Relaxed surfaces of WB (I41/amd)

Miller indices refer to the conventional cell with roughly a = 3.1 Å, c = 16.9 Å. A slab's termination, or an adsorbate's site, needn't be the most stable one. Unless it was free, the lattice is the bulk crystal's, which may come from another functional.

A (001) slab (6 B and 6 W atoms), relaxed in r2SCAN:
12
Lattice="3.1293 0 0 0 3.1293 0 0 0 26.3531" pbc="T T F"
B 1.565 2.347 7.591
W 0 0.782 8.033
W 1.565 2.347 9.867
B 0 0.782 10.522
B 1.565 0.782 11.595
W 0 2.347 12.287
W 1.565 0.782 14.066
B 0 2.347 14.758
B 0 0.782 15.831
W 1.565 2.347 16.486
W 0 0.782 18.32
B 1.565 2.347 18.763

A (001) slab with W2 beyond the crystal's formula (10 B and 12 W atoms), relaxed in r2SCAN:
22
Lattice="4.4255 0 0 0 4.4255 0 0 0 26.3531" pbc="T T F"
B 1.66 1.66 7.589
B 3.872 3.872 7.589
W 3.872 1.66 8.063
W 1.66 3.872 8.071
W 1.66 1.66 9.869
W 3.872 3.872 9.869
B 1.66 3.872 10.511
B 2.776 0.564 11.586
B 0.543 2.755 11.586
W 0.557 0.55 12.304
W 2.762 2.769 12.304
W 2.762 0.55 14.05
W 0.557 2.769 14.05
B 0.543 0.564 14.767
B 2.776 2.755 14.767
B 1.66 3.872 15.842
W 1.66 1.66 16.485
W 3.872 3.872 16.485
W 3.872 1.66 18.29
W 1.66 3.872 18.282
B 1.66 1.66 18.764
B 3.872 3.872 18.764

A (001) slab with B2 beyond the crystal's formula (18 B and 16 W atoms), relaxed in r2SCAN:
34
Lattice="3.1293 0 0 0 6.2586 0 0 0 32.6859" pbc="T T F"
B 2.347 0 7.604
B 0.782 0 8.186
B 0.782 3.129 8.664
W 2.347 1.594 9.049
W 2.347 4.665 9.049
W 0.782 0 10.833
W 0.782 3.129 10.977
B 2.347 1.563 11.553
B 2.347 4.696 11.553
B 2.347 0 12.57
B 2.347 3.129 12.674
W 0.782 1.536 13.338
W 0.782 4.722 13.338
W 2.347 0 15.121
W 2.347 3.129 15.115
B 0.782 1.566 15.821
B 0.782 4.693 15.821
B 2.347 1.563 16.864
B 2.347 4.695 16.864
W 0.782 0 17.57
W 0.782 3.129 17.565
W 2.347 1.593 19.348
W 2.347 4.666 19.348
B 0.782 0 20.012
B 0.782 3.129 20.116
B 0.782 1.567 21.133
B 0.782 4.692 21.133
W 2.347 0 21.709
W 2.347 3.129 21.853
W 0.782 1.535 23.637
W 0.782 4.723 23.637
B 2.347 0 24.021
B 2.347 3.129 24.5
B 0.782 3.129 25.082
